Relaxed structures from a DFT study of F on Se's site at the intrinsic stacking fault on (111) in ZnSe (F-43m)

They can include metastable forms and reference structures, such as a clean host or a free molecule. Learned potentials proposed many of the starting structures, and made any amorphous part.

A guest at one site (FSe95Zn96, charge +1), relaxed in r2SCAN:
192
Lattice="12.0207 -6.9402 0 0 13.8803 0 0 0 26.1967" pbc="T T T"
Se 10.014 -3.471 2.439
Se 4.002 -0.003 2.443
Se 8.01 -0.003 2.443
Se 12.018 0.001 2.445
Se 1.998 3.467 2.443
Se 6.004 3.466 2.444
Se 10.014 3.469 2.447
Se 4.002 6.938 2.443
Se 8.012 6.938 2.447
Se 12.018 6.938 2.442
Se 2.001 10.407 2.439
Se 6.01 10.407 2.445
Zn 12.016 -4.628 3.261
Zn 6.007 -1.159 3.259
Zn 10.016 -1.158 3.26
Zn 4.001 2.31 3.261
Zn 8.009 2.311 3.259
Zn 2 5.781 3.259
Zn 6.006 5.781 3.259
Zn 10.017 5.783 3.263
Zn -0.001 9.256 3.264
Zn 4.005 9.253 3.26
Zn 8.016 9.251 3.264
Zn 2 12.72 3.261
Se 8.027 -4.63 5.723
Se 2.007 -1.154 5.722
Se 6.014 -1.157 5.716
Se 10.025 -1.156 5.718
Se 0.004 2.314 5.722
Se 4.008 2.313 5.72
Se 8.014 2.312 5.716
Se 2.005 5.787 5.717
Se 6.01 5.784 5.716
Se 10.023 5.786 5.721
Se 0.004 9.266 5.723
Se 4.012 9.26 5.718
Zn 10.03 -5.787 6.548
Zn 4.012 -2.307 6.536
Zn 8.02 -2.313 6.524
Zn 2.006 1.158 6.533
Zn 6.011 1.155 6.53
Zn 10.023 1.16 6.522
Zn 0.008 4.627 6.536
Zn 4.006 4.628 6.53
Zn 8.017 4.628 6.52
Zn 2.007 8.102 6.524
Zn 6.017 8.099 6.522
Zn 0.004 11.58 6.548
Se 10.047 -5.79 9.017
Se 4.013 -2.299 9.001
Se 8.024 -2.311 8.984
Se 2.016 1.163 9.005
Se 6.015 1.157 8.993
Se 10.03 1.164 8.983
Se 0.016 4.624 9.001
Se 4.01 4.63 8.993
Se 8.026 4.633 8.979
Se 2.011 8.104 8.984
Se 6.023 8.104 8.983
Se 0.01 11.595 9.017
Zn 6.018 -3.464 9.797
Zn 10.024 -3.467 9.8
Zn 4.011 0.014 9.825
Zn 8.028 0.004 9.79
Zn 2.018 3.466 9.825
Zn 6.025 3.478 9.783
Zn 10.026 3.476 9.797
Zn 0.01 6.943 9.797
Zn 4.018 6.95 9.79
Zn 8.024 6.944 9.797
Zn 2.01 10.414 9.799
Zn 0.037 0.021 9.876
Se 6.035 3.484 12.248
Se 6.015 -3.46 12.266
Se 10.018 -3.468 12.269
Se 4.032 0.011 12.318
Se 8.037 0.004 12.256
Se 2.026 3.485 12.319
Se 10.029 3.48 12.267
Se 0.012 6.939 12.266
Se 8.028 6.945 12.267
Se 4.022 6.958 12.257
Se 2.006 10.409 12.269
Se 0.09 0.051 12.389
Zn 10.03 -5.783 13.064
Zn 8.016 -2.304 13.084
Zn 12.011 -2.307 13.082
Zn 6.057 1.18 13.066
Zn 10.034 1.161 13.082
Zn 8.027 4.634 13.087
Zn 4.05 4.655 13.065
Zn 2.013 8.094 13.084
Zn 6.023 8.109 13.083
Zn 0.007 11.577 13.064
Zn 4.007 11.555 13.083
Zn 2.119 1.222 13.194
F 2.464 1.418 15.358
Se 7.999 -2.318 15.547
Se 3.943 -2.231 15.541
Se 10.021 1.106 15.545
Se 6.019 1.196 15.525
Se 0.038 4.531 15.541
Se 4.046 4.614 15.525
Se 12.018 4.57 15.542
Se 1.993 8.086 15.547
Se 5.968 8.126 15.545
Se 9.967 8.122 15.542
Se 8.034 4.638 15.551
Zn 3.987 0.115 16.276
Zn 2.093 3.405 16.281
Zn 5.966 -3.427 16.368
Zn 10.003 -3.445 16.404
Zn 7.996 -0.012 16.376
Zn 9.995 3.404 16.38
Zn 6.046 3.49 16.389
Zn 0.014 6.881 16.368
Zn 3.988 6.931 16.376
Zn 7.945 6.953 16.381
Zn 2.019 10.386 16.403
Zn 11.536 6.66 16.555
Se 3.937 0.026 18.729
Se 1.991 3.397 18.732
Se 9.983 -3.471 18.835
Se 7.981 -0.004 18.819
Se 12.001 -0.033 18.813
Se 5.998 3.463 18.829
Se 10.002 3.451 18.827
Se 3.988 6.914 18.819
Se 7.99 6.936 18.827
Se 1.986 10.381 18.834
Se 5.972 10.41 18.812
Se 11.996 6.926 18.865
Zn 11.989 -4.606 19.64
Zn 5.955 -1.146 19.602
Zn 3.994 2.305 19.645
Zn 1.985 5.732 19.603
Zn 2.006 12.686 19.639
Zn 9.984 -1.155 19.656
Zn 7.994 2.302 19.66
Zn 11.999 2.279 19.651
Zn 5.991 5.772 19.66
Zn 9.966 5.754 19.684
Zn 3.992 9.224 19.656
Zn 7.973 9.252 19.651
Se 12.007 -4.635 22.081
Se 5.974 -1.156 22.057
Se 9.995 -1.162 22.098
Se 3.989 2.303 22.083
Se 7.998 2.304 22.102
Se 12.006 2.295 22.094
Se 1.986 5.752 22.058
Se 5.995 5.774 22.102
Se 9.998 5.772 22.114
Se 3.991 9.237 22.098
Se 7.991 9.25 22.094
Se 1.989 12.716 22.081
Zn 7.98 -2.31 22.904
Zn 12.003 -2.321 22.914
Zn 1.989 1.148 22.913
Zn 5.992 1.145 22.915
Zn 10.001 1.149 22.928
Zn 3.988 4.617 22.915
Zn 7.991 4.614 22.933
Zn 12.011 4.61 22.915
Zn 1.989 8.066 22.904
Zn 5.995 8.087 22.928
Zn 9.998 8.097 22.915
Zn 3.992 11.555 22.914
Se 7.997 -2.315 25.355
Se 12.01 -2.319 25.362
Se 5.997 1.149 25.363
Se 1.992 1.15 25.361
Se 10.007 1.151 25.373
Se 3.994 4.619 25.363
Se 8.003 4.62 25.378
Se 12.013 4.62 25.364
Se 1.994 8.083 25.356
Se 6.001 8.091 25.373
Se 10.007 8.094 25.364
Se 3.997 11.56 25.362
Zn 10.003 -3.471 26.181
Zn 3.995 -0.007 26.186
Zn 8.002 -0.005 26.188
Zn 12.013 -0.006 26.189
Zn 1.991 3.463 26.186
Zn 5.997 3.462 26.188
Zn 10.01 3.465 26.192
Zn 3.996 6.932 26.188
Zn 8.006 6.936 26.192
Zn 12.011 6.934 26.185
Zn 1.996 10.398 26.181
Zn 6.001 10.406 26.189

A guest at one site (FSe95Zn96, charge +1), relaxed in r2SCAN:
192
Lattice="12.0207 -6.9402 0 0 13.8803 0 0 0 26.1967" pbc="T T T"
Se 6.013 -3.467 2.446
Se 10.021 -3.466 2.44
Se 0.002 0.002 2.44
Se 4.005 0.003 2.44
Se 8.011 0.004 2.442
Se 2.004 3.473 2.439
Se 6.007 3.474 2.44
Se 10.015 3.473 2.446
Se 0.001 6.946 2.44
Se 4.007 6.946 2.44
Se 8.017 6.944 2.442
Se 2.004 10.411 2.439
Zn 8.019 -4.623 3.259
Zn 2.004 -1.156 3.259
Zn 6.008 -1.152 3.259
Zn 10.018 -1.151 3.253
Zn 0.002 2.316 3.258
Zn 4.006 2.316 3.258
Zn 8.009 2.317 3.259
Zn 2.004 5.788 3.254
Zn 6.01 5.789 3.253
Zn 10.02 5.788 3.259
Zn 0 9.26 3.261
Zn 4.008 9.26 3.261
Se 8.023 -4.618 5.716
Se 2.004 -1.145 5.718
Se 6.009 -1.146 5.716
Se 10.018 -1.143 5.708
Se 0.002 2.324 5.715
Se 4.005 2.324 5.715
Se 8.006 2.322 5.716
Se 2.004 5.798 5.709
Se 6.01 5.797 5.708
Se 10.019 5.795 5.716
Se -0.001 9.273 5.718
Se 4.008 9.273 5.718
Zn 10.025 -5.776 6.535
Zn 4.007 -2.294 6.539
Zn 8.016 -2.301 6.518
Zn 2.004 1.168 6.528
Zn 6.003 1.165 6.535
Zn 10.015 1.172 6.518
Zn 0.001 4.641 6.519
Zn 4.007 4.641 6.519
Zn 8.012 4.639 6.518
Zn 2.004 8.112 6.519
Zn 6.013 8.112 6.518
Zn 0.001 11.587 6.539
Se 10.031 -5.774 9
Se 4.005 -2.276 9.006
Se 8.014 -2.295 8.976
Se 12.018 -2.293 8.979
Se 2.004 1.182 8.995
Se 5.997 1.166 9
Se 10.014 1.18 8.977
Se 4.01 4.647 8.979
Se 8.014 4.645 8.976
Se 2.004 8.119 8.977
Se 6.014 8.12 8.977
Se 0.003 11.604 9.006
Zn 10.014 -3.453 9.787
Zn 6.011 -3.448 9.79
Zn 0.019 0.035 9.849
Zn 3.988 0.035 9.849
Zn 8.015 0.018 9.789
Zn 12.019 0.023 9.783
Zn 2.004 3.497 9.789
Zn 6.014 3.487 9.787
Zn 10.018 3.492 9.79
Zn 4.009 6.963 9.783
Zn 8.014 6.958 9.789
Zn 2.004 10.429 9.796
Se 12.015 0.034 12.25
Se 4.013 6.974 12.25
Se 10.008 -3.455 12.255
Se 6.009 -3.44 12.26
Se 8.017 0.017 12.258
Se 0.051 0.059 12.346
Se 3.956 0.059 12.346
Se 2.004 3.546 12.26
Se 6.02 3.486 12.255
Se 10.02 3.5 12.26
Se 8.011 6.957 12.258
Se 2.004 10.428 12.268
Zn 10.014 -5.771 13.05
Zn 6.014 1.169 13.05
Zn 4.005 -2.285 13.053
Zn 8.014 -2.294 13.079
Zn 11.995 -2.272 13.059
Zn 10.016 1.184 13.071
Zn 8.014 4.646 13.079
Zn 4.033 4.668 13.059
Zn 2.004 8.109 13.075
Zn 6.012 8.124 13.071
Zn 0.002 11.596 13.053
Zn 2.004 1.307 13.196
F 2.003 1.668 15.181
Se 9.983 -5.751 15.531
Se 8.001 -2.315 15.546
Se 12.01 -2.338 15.517
Se 10.035 1.139 15.536
Se 6.045 1.189 15.531
Se 4.018 4.602 15.517
Se 8.027 4.625 15.546
Se 2.004 8.085 15.54
Se 5.993 8.079 15.536
Se 0.017 11.532 15.534
Se 3.991 11.532 15.534
Zn 2.004 3.405 16.197
Zn 10.008 -3.438 16.394
Zn 8.047 -0.005 16.375
Zn 10.007 3.433 16.376
Zn 6.02 3.502 16.394
Zn 0.014 6.913 16.367
Zn 3.993 6.913 16.367
Zn 7.981 6.935 16.375
Zn 2.004 10.369 16.416
Zn 6.021 10.373 16.376
Zn 4.424 -0.232 16.525
Zn 11.603 6.708 16.525
Se 2.004 3.393 18.683
Se 10.008 -3.478 18.829
Se 8.01 -0.013 18.823
Se 6.02 3.462 18.828
Se 10.023 3.451 18.823
Se 0 6.906 18.812
Se 4.007 6.906 18.812
Se 8.018 6.928 18.823
Se 2.004 10.364 18.841
Se 6.005 10.391 18.823
Se 3.997 -0.013 18.852
Se 0.01 13.867 18.852
Zn 0.004 2.336 19.632
Zn 4.003 2.336 19.632
Zn 2.004 5.712 19.586
Zn 6.029 -1.186 19.676
Zn 10.014 -1.166 19.656
Zn 8.019 2.298 19.657
Zn 12.01 2.27 19.657
Zn 6.014 5.774 19.656
Zn 9.999 5.754 19.676
Zn 4.018 9.21 19.657
Zn 8.009 9.238 19.657
Zn 2.004 12.656 19.658
Se 2.004 5.748 22.046
Se 6.009 -1.17 22.108
Se 10.016 -1.167 22.098
Se 0.005 2.303 22.075
Se 4.002 2.303 22.075
Se 8.014 2.303 22.098
Se 6.012 5.773 22.098
Se 10.019 5.77 22.108
Se -0.001 9.232 22.098
Se 4.008 9.232 22.098
Se 8.014 9.243 22.098
Se 2.004 12.71 22.095
Zn 8.018 -2.326 22.927
Zn 2.004 1.149 22.913
Zn 10.014 1.144 22.928
Zn 6.007 1.151 22.915
Zn 0.004 4.616 22.911
Zn 4.003 4.616 22.911
Zn 8.01 4.614 22.927
Zn 2.004 8.059 22.899
Zn 6.014 8.084 22.928
Zn 10.021 8.092 22.915
Zn 0.002 11.545 22.924
Zn 4.005 11.545 22.924
Se 10.022 -5.787 25.362
Se 8.014 -2.318 25.372
Se 2.004 1.152 25.359
Se 6.006 1.153 25.362
Se 10.016 1.152 25.372
Se 0.002 4.622 25.358
Se 4.005 4.622 25.358
Se 8.014 4.622 25.372
Se 2.004 8.083 25.351
Se 6.012 8.092 25.372
Se 0.001 11.559 25.369
Se 4.006 11.559 25.369
Zn 10.021 -3.473 26.186
Zn 4.005 -0.005 26.185
Zn 8.01 -0.002 26.188
Zn 2.004 3.466 26.184
Zn 6.007 3.467 26.186
Zn 10.017 3.465 26.192
Zn 0.001 6.935 26.185
Zn 4.006 6.935 26.185
Zn 8.018 6.938 26.188
Zn 2.004 10.396 26.183
Zn 6.011 10.405 26.192
Zn 0.002 13.875 26.185

A guest at one site (FSe95Zn96, charge +1), relaxed in r2SCAN:
192
Lattice="12.0207 -6.9402 0 0 13.8803 0 0 0 26.1967" pbc="T T T"
Se 6.009 -3.469 2.442
Se 10.018 -3.47 2.445
Se 0 0 2.443
Se 4.006 0 2.441
Se 8.013 0.001 2.442
Se 2.004 3.47 2.443
Se 6.009 3.47 2.441
Se 10.017 3.47 2.441
Se 0 6.941 2.442
Se 4.007 6.94 2.441
Se 8.013 6.94 2.442
Se 2.003 10.411 2.441
Zn 8.012 -4.626 3.253
Zn 2.003 -1.156 3.255
Zn 6.009 -1.156 3.253
Zn 10.016 -1.155 3.253
Zn 0.001 2.313 3.255
Zn 4.006 2.313 3.255
Zn 8.013 2.315 3.253
Zn 2.003 5.785 3.253
Zn 6.01 5.784 3.254
Zn 10.016 5.783 3.253
Zn 0 9.254 3.254
Zn 4.006 9.254 3.253
Se 8.009 -4.625 5.71
Se 2.002 -1.155 5.715
Se 6.007 -1.155 5.71
Se 10.013 -1.153 5.71
Se -0.001 2.314 5.715
Se 4.005 2.314 5.715
Se 8.013 2.315 5.711
Se 2.002 5.785 5.71
Se 6.01 5.785 5.711
Se 10.015 5.784 5.71
Se -0.001 9.253 5.711
Se 4.005 9.254 5.711
Zn 4.006 -2.314 6.517
Zn 8.011 -2.311 6.516
Zn 12.017 -2.309 6.512
Zn 2.002 1.158 6.521
Zn 6.011 1.158 6.517
Zn 10.016 1.16 6.521
Zn 4.006 4.63 6.515
Zn 8.013 4.628 6.522
Zn 12.017 4.626 6.515
Zn 2.002 8.098 6.522
Zn 6.007 8.097 6.521
Zn 10.012 8.098 6.512
Se 8.005 -2.308 8.976
Se 12.01 -2.305 8.973
Se 1.999 1.159 9
Se 6.014 1.162 8.981
Se 10.015 1.163 8.983
Se 4.01 4.632 8.978
Se 8.015 4.629 8.984
Se 12.018 4.622 8.978
Se 2.002 8.095 8.984
Se 6.004 8.096 8.983
Se 10.004 8.102 8.973
Se 4.005 11.561 8.981
Zn 10.007 -3.464 9.781
Zn 4.024 -0.01 9.771
Zn 8.018 0.002 9.795
Zn 12.016 0.007 9.797
Zn 1.997 3.499 9.768
Zn 6.011 3.476 9.792
Zn 10.015 3.473 9.805
Zn 4.004 6.941 9.805
Zn 8.006 6.941 9.797
Zn 11.993 6.931 9.768
Zn 1.999 10.407 9.792
Zn 6.011 10.406 9.795
Se 9.995 -3.457 12.247
Se 4.032 -0.015 12.273
Se 8.02 0.004 12.264
Se 12.015 0.002 12.263
Se 1.991 3.526 12.262
Se 6.018 3.481 12.263
Se 10.026 3.481 12.274
Se 4.002 6.928 12.275
Se 8.009 6.944 12.263
Se 11.966 6.924 12.262
Se 1.998 10.398 12.263
Se 6.01 10.403 12.264
Zn 1.982 1.169 12.547
Zn 9.978 -5.744 13.095
Zn 8 -2.305 13.095
Zn 11.967 -2.299 13.095
Zn 6.037 1.18 13.065
Zn 10.021 1.167 13.094
Zn 4.033 4.625 13.117
Zn 8.024 4.638 13.096
Zn 1.999 8.082 13.096
Zn 6.003 8.088 13.094
Zn 0.015 11.545 13.117
Zn 4.001 11.532 13.065
Se 10.014 -5.751 15.544
Se 11.991 -2.326 15.545
Se 6.034 1.189 15.535
Se 3.991 11.53 15.535
Se 7.984 -2.296 15.553
Se 10.047 1.197 15.553
Se 3.921 4.52 15.567
Se 8.012 4.628 15.553
Se 2.001 8.098 15.553
Se 5.99 8.051 15.553
Se 0.049 11.695 15.567
F 1.531 1.43 15.913
Zn 9.979 -3.448 16.386
Zn 8.061 0.023 16.377
Zn 0.041 0.165 16.394
Zn 1.881 3.352 16.394
Zn 5.995 3.508 16.401
Zn 10.056 3.532 16.373
Zn 0.006 6.934 16.379
Zn 3.973 6.876 16.373
Zn 8.023 6.939 16.379
Zn 1.964 10.405 16.401
Zn 6.015 10.358 16.377
Zn 4.424 -0.241 16.544
Se 10.015 -3.469 18.831
Se 0.02 0.022 18.826
Se 8.017 0.004 18.823
Se 1.994 3.442 18.826
Se 6.023 3.476 18.835
Se 10.032 3.48 18.819
Se 0 6.932 18.824
Se 4.006 6.922 18.819
Se 8.021 6.944 18.824
Se 2.005 10.396 18.835
Se 6.008 10.406 18.823
Se 4.001 0.004 18.864
Zn 8.033 2.318 19.649
Zn 2.001 5.771 19.64
Zn 10.027 5.792 19.64
Zn 4.012 9.235 19.649
Zn 8.016 -4.627 19.656
Zn 12.011 -4.621 19.685
Zn 6.034 -1.17 19.675
Zn 10.018 -1.159 19.656
Zn 4.019 2.347 19.66
Zn 12.017 2.302 19.656
Zn 6.018 5.792 19.656
Zn 1.981 12.696 19.66
Se 12.017 -4.625 22.119
Se 2.007 -1.157 22.099
Se 6.015 -1.159 22.108
Se 10.018 -1.155 22.101
Se 4.009 2.311 22.099
Se 8.02 2.316 22.094
Se 2.005 5.775 22.089
Se 6.014 5.784 22.1
Se 10.025 5.787 22.089
Se 4.008 9.247 22.094
Se 0.002 9.251 22.1
Se 8.013 9.252 22.101
Zn 8.022 -2.318 22.927
Zn 2.003 1.157 22.923
Zn 6.018 1.16 22.919
Zn 10.019 1.157 22.923
Zn 0.001 4.633 22.927
Zn 4.009 4.628 22.92
Zn 8.021 4.63 22.915
Zn 2.005 8.089 22.915
Zn 6.011 8.096 22.923
Zn 10.013 8.093 22.927
Zn 0 11.565 22.92
Zn 4.008 11.558 22.919
Se 4.008 -2.315 25.367
Se 8.015 -2.314 25.373
Se 2.005 1.156 25.37
Se 6.012 1.157 25.367
Se 10.018 1.157 25.37
Se 0.001 4.628 25.373
Se 4.008 4.626 25.367
Se 8.016 4.627 25.365
Se 2.004 8.095 25.365
Se 6.01 8.096 25.37
Se 10.017 8.095 25.373
Se 0.001 11.567 25.367
Zn 6.011 -3.471 26.186
Zn 10.019 -3.471 26.189
Zn 0.001 -0.001 26.186
Zn 4.009 -0.001 26.184
Zn 8.015 0 26.186
Zn 2.005 3.47 26.186
Zn 6.012 3.471 26.184
Zn 10.018 3.471 26.185
Zn 0.001 6.942 26.187
Zn 4.007 6.94 26.185
Zn 8.013 6.939 26.187
Zn 2.004 10.408 26.184

A guest at one site (FSe95Zn96, charge +1), relaxed in r2SCAN:
192
Lattice="12.0207 -6.9402 0 0 13.8803 0 0 0 26.1967" pbc="T T T"
Se 10.003 -3.462 2.433
Se 4.009 -0.001 2.435
Se 8.018 0 2.442
Se 12.019 0.004 2.442
Se 2.004 3.472 2.435
Se 6.025 3.478 2.433
Se 10.015 3.467 2.442
Se 4.009 6.944 2.442
Se 8.01 6.94 2.441
Se 12.019 6.939 2.435
Se 2.004 10.394 2.433
Se 6.013 10.407 2.442
Zn 12.002 -4.616 3.204
Zn 6.016 -1.16 3.239
Zn 4.026 2.324 3.204
Zn 2.004 5.79 3.239
Zn 10.012 5.78 3.239
Zn 2.004 12.702 3.204
Zn 10.021 -1.152 3.258
Zn 8.016 2.308 3.258
Zn 12.015 2.315 3.258
Zn 6.007 5.788 3.258
Zn 8.012 9.248 3.258
Zn 4.013 9.255 3.258
Se 11.986 -4.606 5.693
Se 6.024 -1.164 5.703
Se 10.027 -1.158 5.723
Se 4.042 2.334 5.693
Se 8.009 2.306 5.723
Se 12.017 2.322 5.723
Se 2.004 5.8 5.703
Se 6.001 5.783 5.723
Se 10.004 5.776 5.703
Se 8.019 9.246 5.723
Se 4.011 9.262 5.723
Se 2.004 12.683 5.693
Zn 2.004 1.157 5.969
Zn 4.041 -2.311 6.537
Zn 8.026 -2.32 6.533
Zn 6.026 1.126 6.537
Zn 10.017 1.157 6.545
Zn 8.002 4.62 6.533
Zn 11.987 4.629 6.536
Zn 0.019 4.655 6.536
Zn 3.988 4.655 6.536
Zn 2.004 8.111 6.533
Zn 6.011 8.097 6.545
Zn 10.002 8.067 6.536
Se 10.112 -5.776 8.988
Se 8 -2.305 8.984
Se 3.953 -2.234 8.988
Se 5.915 1.164 8.988
Se 10.017 1.157 8.998
Se 0.042 4.541 8.988
Se 3.966 4.541 8.988
Se 8.028 4.635 8.984
Se 2.004 8.08 8.984
Se 6.011 8.097 8.998
Se 0.054 11.645 8.988
F 2.006 1.157 9.522
Zn 10.001 -3.46 9.815
Zn 5.977 -3.442 9.811
Zn 7.973 0.015 9.81
Zn 6.027 3.48 9.815
Zn 10.051 3.498 9.81
Zn 0.008 6.897 9.81
Zn 4 6.897 9.81
Zn 8.055 6.956 9.81
Zn 2.004 10.391 9.815
Zn 0.103 0.059 9.882
Zn 3.901 0.062 9.881
Zn 2.004 3.351 9.882
Se 6 -3.465 12.261
Se 10.008 -3.465 12.265
Se 0.026 0.015 12.298
Se 3.982 0.015 12.298
Se 8.004 0.007 12.261
Se 2.004 3.441 12.298
Se 6.02 3.476 12.265
Se 10.028 3.475 12.261
Se -0.001 6.929 12.261
Se 4.008 6.929 12.261
Se 8.024 6.947 12.261
Se 2.004 10.4 12.265
Zn 10.013 -5.771 13.104
Zn 8.003 -2.307 13.097
Zn 12.008 -2.315 13.104
Zn 6.015 1.169 13.104
Zn 10.017 1.157 13.088
Zn 4.02 4.625 13.104
Zn 8.025 4.633 13.098
Zn 2.004 8.084 13.097
Zn 6.011 8.097 13.088
Zn 0.008 11.557 13.104
Zn 3.999 11.557 13.104
Zn 2.004 1.157 13.18
Se 8.013 -2.313 15.547
Se 10.017 1.157 15.541
Se 8.015 4.627 15.547
Se 2.004 8.096 15.547
Se 6.011 8.097 15.541
Se 10.019 -5.784 15.552
Se 4.007 -2.312 15.552
Se 2.004 1.157 15.604
Se 6.009 1.157 15.552
Se 0.001 4.626 15.552
Se 4.006 4.626 15.552
Se 0.001 11.568 15.552
Zn 6.012 -3.472 16.372
Zn 10.016 -3.469 16.375
Zn 4.017 -0.006 16.393
Zn 8.016 0 16.372
Zn 2.004 3.482 16.393
Zn 6.012 3.471 16.375
Zn 10.016 3.468 16.372
Zn -0.001 6.942 16.372
Zn 4.008 6.942 16.372
Zn 8.012 6.94 16.372
Zn 12.011 6.935 16.393
Zn 2.004 10.409 16.375
Se 6.011 -3.471 18.82
Se 10.017 -3.47 18.822
Se 4.01 -0.002 18.836
Se 8.015 0 18.82
Se 2.004 3.474 18.836
Se 6.011 3.471 18.822
Se 10.017 3.469 18.82
Se 0 6.941 18.82
Se 4.007 6.941 18.82
Se 8.013 6.94 18.82
Se 12.018 6.938 18.836
Se 2.004 10.41 18.822
Zn 8.014 -4.628 19.639
Zn 12.019 -4.625 19.645
Zn 6.016 -1.159 19.643
Zn 10.018 -1.156 19.639
Zn 4.01 2.315 19.645
Zn 8.014 2.313 19.639
Zn 2.004 5.79 19.643
Zn 6.01 5.784 19.639
Zn 10.012 5.781 19.643
Zn -0.001 9.254 19.639
Zn 4.008 9.254 19.639
Zn 2.004 12.721 19.645
Se 8.014 -4.627 22.093
Se 2.004 -1.158 22.097
Se 6.012 -1.157 22.096
Se 10.017 -1.156 22.093
Se -0.001 2.314 22.097
Se 4.008 2.314 22.097
Se 8.014 2.313 22.093
Se 2.004 5.785 22.096
Se 6.011 5.784 22.093
Se 10.016 5.783 22.095
Se 0 9.254 22.093
Se 4.007 9.254 22.093
Zn 10.016 -5.784 22.907
Zn 4.008 -2.314 22.907
Zn 8.015 -2.314 22.906
Zn 2.004 1.157 22.905
Zn 6.012 1.156 22.907
Zn 10.017 1.157 22.905
Zn 0 4.629 22.907
Zn 4.008 4.629 22.907
Zn 8.013 4.626 22.906
Zn 2.004 8.098 22.906
Zn 6.011 8.097 22.905
Zn -0.001 11.566 22.907
Se 10.015 -5.783 25.365
Se 4.008 -2.315 25.365
Se 8.011 -2.312 25.364
Se 2.004 1.157 25.363
Se 6.013 1.157 25.365
Se 10.017 1.157 25.363
Se -0.001 4.629 25.365
Se 4.008 4.629 25.365
Se 8.017 4.629 25.364
Se 2.004 8.094 25.364
Se 6.011 8.097 25.363
Se -0.001 11.565 25.365
Zn 10.014 -3.468 26.166
Zn -0.001 -0.001 26.165
Zn 4.008 -0.001 26.165
Zn 8.017 0.001 26.176
Zn 12.019 0.002 26.176
Zn 2.004 3.472 26.165
Zn 6.014 3.472 26.166
Zn 10.017 3.468 26.176
Zn 4.009 6.942 26.176
Zn 8.012 6.941 26.175
Zn 2.004 10.406 26.166
Zn 6.011 10.408 26.176
